Relaxed structures from a DFT study of BCl3 adsorbed on bare Ir(111)

They can include metastable forms and reference structures, such as a clean host or a free molecule. Learned potentials proposed many of the starting structures, and made any amorphous part.

A slab (BCl3Ir64), relaxed in r2SCAN+rVV10 with the first 32 atoms held:
68
Lattice="10.8437 0 0 -5.4218 9.3909 0 0 0 28" pbc="T T F"
Ir 0 1.565 5
Ir 2.711 1.565 5
Ir 5.422 1.565 5
Ir 8.133 1.565 5
Ir -1.355 3.913 5
Ir 1.355 3.913 5
Ir 4.066 3.913 5
Ir 6.777 3.913 5
Ir -2.711 6.261 5
Ir 0 6.261 5
Ir 2.711 6.261 5
Ir 5.422 6.261 5
Ir -4.066 8.608 5
Ir -1.355 8.608 5
Ir 1.355 8.608 5
Ir 4.066 8.608 5
Ir 1.355 0.783 7.213
Ir 4.066 0.783 7.213
Ir 6.777 0.783 7.213
Ir 9.488 0.783 7.213
Ir 0 3.13 7.213
Ir 2.711 3.13 7.213
Ir 5.422 3.13 7.213
Ir 8.133 3.13 7.213
Ir -1.355 5.478 7.213
Ir 1.355 5.478 7.213
Ir 4.066 5.478 7.213
Ir 6.777 5.478 7.213
Ir -2.711 7.826 7.213
Ir 0 7.826 7.213
Ir 2.711 7.826 7.213
Ir 5.422 7.826 7.213
Ir 2.721 0.017 9.424
Ir 4.07 2.343 9.39
Ir 6.785 2.344 9.388
Ir -1.35 2.36 9.412
Ir 1.357 2.351 9.394
Ir -2.691 4.691 9.403
Ir 0.026 4.692 9.436
Ir 2.712 4.693 9.385
Ir 5.407 4.677 9.418
Ir -4.053 7.036 9.381
Ir -1.344 7.032 9.389
Ir 1.355 7.036 9.386
Ir 4.062 7.036 9.39
Ir -5.419 9.389 9.383
Ir 0.005 9.381 9.391
Ir 2.711 9.38 9.386
Ir -0.022 1.525 11.556
Ir 2.715 1.511 11.587
Ir 5.46 1.542 11.556
Ir 8.13 1.546 11.561
Ir -1.373 3.893 11.614
Ir 1.351 3.907 11.571
Ir 4.116 3.933 11.585
Ir 6.776 3.904 11.559
Ir -2.741 6.281 11.552
Ir 2.723 6.294 11.555
Ir 5.43 6.268 11.557
Ir -4.077 8.596 11.56
Ir -1.349 8.602 11.566
Ir 1.357 8.603 11.561
Ir 4.071 8.601 11.562
Ir -0.005 6.274 11.698
Cl 2.718 3.127 13.49
B -0.202 5.879 13.638
Cl -1.147 4.329 14.073
Cl 0.382 6.734 15.045

A slab (BCl3Ir64), relaxed in rev-vdW-DF2 with the first 32 atoms held:
68
Lattice="10.9141 0 0 -5.4571 9.4519 0 0 0 28.182" pbc="T T F"
Ir 0 1.575 5.033
Ir 2.729 1.575 5.033
Ir 5.457 1.575 5.033
Ir 8.186 1.575 5.033
Ir -1.364 3.938 5.033
Ir 1.364 3.938 5.033
Ir 4.092 3.938 5.033
Ir 6.821 3.938 5.033
Ir -2.729 6.302 5.033
Ir 0 6.302 5.033
Ir 2.729 6.302 5.033
Ir 5.457 6.302 5.033
Ir -4.092 8.664 5.033
Ir -1.364 8.664 5.033
Ir 1.364 8.664 5.033
Ir 4.092 8.664 5.033
Ir 1.364 0.788 7.26
Ir 4.092 0.788 7.26
Ir 6.821 0.788 7.26
Ir 9.55 0.788 7.26
Ir 0 3.15 7.26
Ir 2.729 3.15 7.26
Ir 5.457 3.15 7.26
Ir 8.186 3.15 7.26
Ir -1.364 5.514 7.26
Ir 1.364 5.514 7.26
Ir 4.092 5.514 7.26
Ir 6.821 5.514 7.26
Ir -2.729 7.877 7.26
Ir 0 7.877 7.26
Ir 2.729 7.877 7.26
Ir 5.457 7.877 7.26
Ir 0.005 0.006 9.446
Ir 4.094 2.359 9.448
Ir 6.828 2.358 9.447
Ir 5.461 4.724 9.444
Ir -4.08 7.086 9.448
Ir -1.357 7.08 9.449
Ir 1.365 7.079 9.448
Ir 4.09 7.085 9.446
Ir 2.731 9.446 9.45
Ir -1.357 2.383 9.484
Ir 1.365 2.384 9.484
Ir -2.716 4.721 9.46
Ir 0.004 4.734 9.493
Ir 2.724 4.722 9.46
Ir -2.723 9.449 9.452
Ir 0.004 9.444 9.45
Ir 0.004 1.545 11.636
Ir 2.748 1.547 11.637
Ir 8.176 1.548 11.636
Ir 5.462 1.567 11.636
Ir 4.123 3.93 11.625
Ir 6.795 3.928 11.624
Ir -2.752 6.326 11.622
Ir 2.754 6.324 11.621
Ir 5.458 6.303 11.633
Ir -4.097 8.664 11.638
Ir -1.353 8.657 11.637
Ir 1.36 8.657 11.637
Ir 4.098 8.663 11.636
Ir -1.405 3.919 11.689
Ir 1.409 3.917 11.69
Ir 0.006 6.302 11.755
B 0.004 5.686 13.795
Cl -1.505 4.45 14.067
Cl 1.496 4.431 14.072
Cl 0.011 6.947 15.066

A slab (BCl3Ir64), relaxed in vdW-DF2 with the first 32 atoms held:
68
Lattice="11.2731 0 0 -5.6365 9.7628 0 0 0 29.1088" pbc="T T F"
Ir 0 1.627 5.198
Ir 2.818 1.627 5.198
Ir 5.637 1.627 5.198
Ir 8.455 1.627 5.198
Ir -1.409 4.068 5.198
Ir 1.409 4.068 5.198
Ir 4.227 4.068 5.198
Ir 7.045 4.068 5.198
Ir -2.818 6.509 5.198
Ir 0 6.509 5.198
Ir 2.818 6.509 5.198
Ir 5.637 6.509 5.198
Ir -4.227 8.949 5.198
Ir -1.409 8.949 5.198
Ir 1.409 8.949 5.198
Ir 4.227 8.949 5.198
Ir 1.409 0.814 7.499
Ir 4.227 0.814 7.499
Ir 7.045 0.814 7.499
Ir 9.864 0.814 7.499
Ir 0 3.254 7.499
Ir 2.818 3.254 7.499
Ir 5.637 3.254 7.499
Ir 8.455 3.254 7.499
Ir -1.409 5.695 7.499
Ir 1.409 5.695 7.499
Ir 4.227 5.695 7.499
Ir 7.045 5.695 7.499
Ir -2.818 8.136 7.499
Ir 0 8.136 7.499
Ir 2.818 8.136 7.499
Ir 5.637 8.136 7.499
Ir 0.002 0.011 9.749
Ir 5.637 4.881 9.747
Ir 4.218 7.319 9.749
Ir 4.224 2.437 9.753
Ir 7.05 2.436 9.751
Ir -1.404 2.472 9.8
Ir 1.405 2.472 9.8
Ir -2.805 4.88 9.768
Ir 0.001 4.899 9.807
Ir 2.807 4.88 9.767
Ir -4.215 7.321 9.751
Ir -1.401 7.313 9.753
Ir 1.402 7.311 9.752
Ir -2.815 9.761 9.758
Ir 0.001 9.753 9.756
Ir 2.816 9.758 9.754
Ir 0.002 1.591 12.016
Ir 2.84 1.589 12.018
Ir 5.64 1.619 12.016
Ir 8.44 1.59 12.017
Ir 4.263 4.06 12.002
Ir 7.011 4.057 12.001
Ir -2.85 6.543 11.996
Ir 2.846 6.539 11.995
Ir 5.635 6.511 12.012
Ir -1.394 8.934 12.019
Ir 1.397 8.936 12.02
Ir 4.233 8.948 12.016
Ir -4.237 8.951 12.017
Ir -1.465 4.042 12.072
Ir 1.467 4.038 12.074
Ir 0.006 6.506 12.209
B 0.003 5.883 14.278
Cl -1.537 4.617 14.562
Cl 1.527 4.598 14.566
Cl 0.012 7.141 15.57

A slab (BCl3Ir64), relaxed in rev-vdW-DF2 with the first 32 atoms held:
68
Lattice="10.9141 0 0 -5.4571 9.4519 0 0 0 28.182" pbc="T T F"
Ir 0 1.575 5.033
Ir 2.729 1.575 5.033
Ir 5.457 1.575 5.033
Ir 8.186 1.575 5.033
Ir -1.364 3.938 5.033
Ir 1.364 3.938 5.033
Ir 4.092 3.938 5.033
Ir 6.821 3.938 5.033
Ir -2.729 6.302 5.033
Ir 0 6.302 5.033
Ir 2.729 6.302 5.033
Ir 5.457 6.302 5.033
Ir -4.092 8.664 5.033
Ir -1.364 8.664 5.033
Ir 1.364 8.664 5.033
Ir 4.092 8.664 5.033
Ir 1.364 0.788 7.26
Ir 4.092 0.788 7.26
Ir 6.821 0.788 7.26
Ir 9.55 0.788 7.26
Ir 0 3.15 7.26
Ir 2.729 3.15 7.26
Ir 5.457 3.15 7.26
Ir 8.186 3.15 7.26
Ir -1.364 5.514 7.26
Ir 1.364 5.514 7.26
Ir 4.092 5.514 7.26
Ir 6.821 5.514 7.26
Ir -2.729 7.877 7.26
Ir 0 7.877 7.26
Ir 2.729 7.877 7.26
Ir 5.457 7.877 7.26
Ir 6.827 2.359 9.448
Ir 2.729 4.723 9.448
Ir -4.081 7.083 9.442
Ir -1.354 7.079 9.45
Ir 1.362 7.083 9.448
Ir 4.088 7.083 9.45
Ir 2.728 9.442 9.448
Ir -5.455 9.45 9.444
Ir 2.737 0.018 9.483
Ir -1.36 2.376 9.471
Ir 1.365 2.367 9.456
Ir 4.096 2.36 9.453
Ir -2.71 4.721 9.462
Ir 0.024 4.724 9.496
Ir 5.441 4.709 9.476
Ir 0.004 9.443 9.451
Ir -0.022 1.536 11.631
Ir 5.494 1.552 11.631
Ir 8.182 1.557 11.637
Ir 1.356 3.937 11.646
Ir 6.82 3.93 11.634
Ir -2.76 6.322 11.628
Ir 2.739 6.334 11.631
Ir 5.464 6.31 11.633
Ir -4.104 8.652 11.635
Ir -1.358 8.658 11.641
Ir 1.364 8.658 11.637
Ir 4.096 8.658 11.638
Ir 2.732 1.52 11.66
Ir -1.384 3.917 11.685
Ir 4.143 3.96 11.659
Ir -0.009 6.314 11.77
Cl 2.742 3.142 13.574
B -0.233 5.928 13.721
Cl -1.147 4.364 14.165
Cl 0.313 6.824 15.125

A slab (BCl3Ir64), relaxed in vdW-DF2 with the first 32 atoms held:
68
Lattice="11.2731 0 0 -5.6365 9.7628 0 0 0 29.1088" pbc="T T F"
Ir 0 1.627 5.198
Ir 2.818 1.627 5.198
Ir 5.637 1.627 5.198
Ir 8.455 1.627 5.198
Ir -1.409 4.068 5.198
Ir 1.409 4.068 5.198
Ir 4.227 4.068 5.198
Ir 7.045 4.068 5.198
Ir -2.818 6.509 5.198
Ir 0 6.509 5.198
Ir 2.818 6.509 5.198
Ir 5.637 6.509 5.198
Ir -4.227 8.949 5.198
Ir -1.409 8.949 5.198
Ir 1.409 8.949 5.198
Ir 4.227 8.949 5.198
Ir 1.409 0.814 7.499
Ir 4.227 0.814 7.499
Ir 7.045 0.814 7.499
Ir 9.864 0.814 7.499
Ir 0 3.254 7.499
Ir 2.818 3.254 7.499
Ir 5.637 3.254 7.499
Ir 8.455 3.254 7.499
Ir -1.409 5.695 7.499
Ir 1.409 5.695 7.499
Ir 4.227 5.695 7.499
Ir 7.045 5.695 7.499
Ir -2.818 8.136 7.499
Ir 0 8.136 7.499
Ir 2.818 8.136 7.499
Ir 5.637 8.136 7.499
Ir 0.001 0 9.751
Ir 2.826 0.027 9.802
Ir -1.405 2.449 9.756
Ir 1.409 2.45 9.766
Ir 4.227 2.44 9.761
Ir 7.049 2.438 9.753
Ir -2.806 4.886 9.751
Ir 0.028 4.886 9.799
Ir 2.813 4.883 9.757
Ir 5.609 4.864 9.793
Ir -4.217 7.32 9.75
Ir -1.399 7.316 9.755
Ir 1.396 7.314 9.761
Ir 4.218 7.319 9.758
Ir 0.004 9.752 9.758
Ir 2.814 9.752 9.759
Ir -0.035 1.602 12.011
Ir 2.822 1.56 12.045
Ir 5.683 1.609 12.007
Ir 8.461 1.627 12.022
Ir -1.431 4.064 12.017
Ir 1.363 4.089 12.023
Ir 4.29 4.099 12.045
Ir 7.064 4.066 12.014
Ir -2.83 6.509 12.01
Ir 2.83 6.543 12.009
Ir 5.647 6.522 12.017
Ir -4.24 8.937 12.018
Ir -1.405 8.939 12.018
Ir 4.237 8.946 12.018
Ir 1.411 8.951 12.02
Ir -0.009 6.525 12.266
Cl 2.864 3.224 14.066
B -0.013 6.531 14.316
Cl -0.79 5.235 15.289
Cl 0.777 7.829 15.28
